Relaxed structures: Fm-3m NiSi2(111) on P63/mmc Nd(0001)

1 cell of NiSi2(111) on 1 of Nd(0001), with [01-1] along [11-20]; the film is strained by −2.9% and −2.9% in the plane and +2.5% along its normal. The learned potential PET-MAD placed the film on the substrate, for up to three pairs of terminations. DFT then relaxed up to 6 Å on each side of the interface, with the rest of the substrate held and the rest of the film rigid, and the same atoms of each slab alone.

The interface (4 Nd, 4 Ni and 8 Si atoms), relaxed in r2SCAN+rVV10:
16
Lattice="3.6907 0 0 -1.8454 3.1962 0 0 0 35.84" pbc="T T F"
Nd 0.012 2.121 7.009
Nd -1.83 3.185 9.827
Nd -0.091 2.088 12.822
Nd 1.73 1.046 15.864
Si -0.109 2.113 17.876
Ni 1.74 3.177 18.623
Si 1.739 1.047 19.406
Si 1.729 3.184 20.929
Ni 1.728 1.054 21.748
Si -0.117 2.12 22.577
Si 1.708 1.071 24.089
Ni -0.138 2.135 24.896
Si 3.554 0.004 25.742
Si -0.14 2.137 27.266
Ni 3.551 0.006 28.041
Si 1.706 1.072 28.844

The slab of P63/mmc Nd(0001) alone (4 Nd atoms), relaxed in r2SCAN+rVV10:
4
Lattice="3.6907 0 0 -1.8454 3.1962 0 0 0 22.4" pbc="T T F"
Nd 0.012 2.121 6.883
Nd -1.83 3.185 9.701
Nd 0.026 2.149 12.799
Nd 0.033 0.012 15.636

The strained slab of Fm-3m NiSi2(111) alone (4 Ni and 8 Si atoms), relaxed in r2SCAN+rVV10:
12
Lattice="3.6907 0 0 -1.8454 3.1962 0 0 0 25.6" pbc="T T F"
Si -0.699 1.476 7.354
Ni 1.146 2.542 8.106
Si 1.145 0.412 8.855
Si 1.148 2.541 10.39
Ni 1.148 0.41 11.223
Si -0.698 1.476 12.038
Si 1.136 0.417 13.554
Ni -0.71 1.481 14.361
Si 1.136 2.547 15.207
Si -0.712 1.483 16.731
Ni 1.133 2.548 17.506
Si 1.134 0.418 18.308
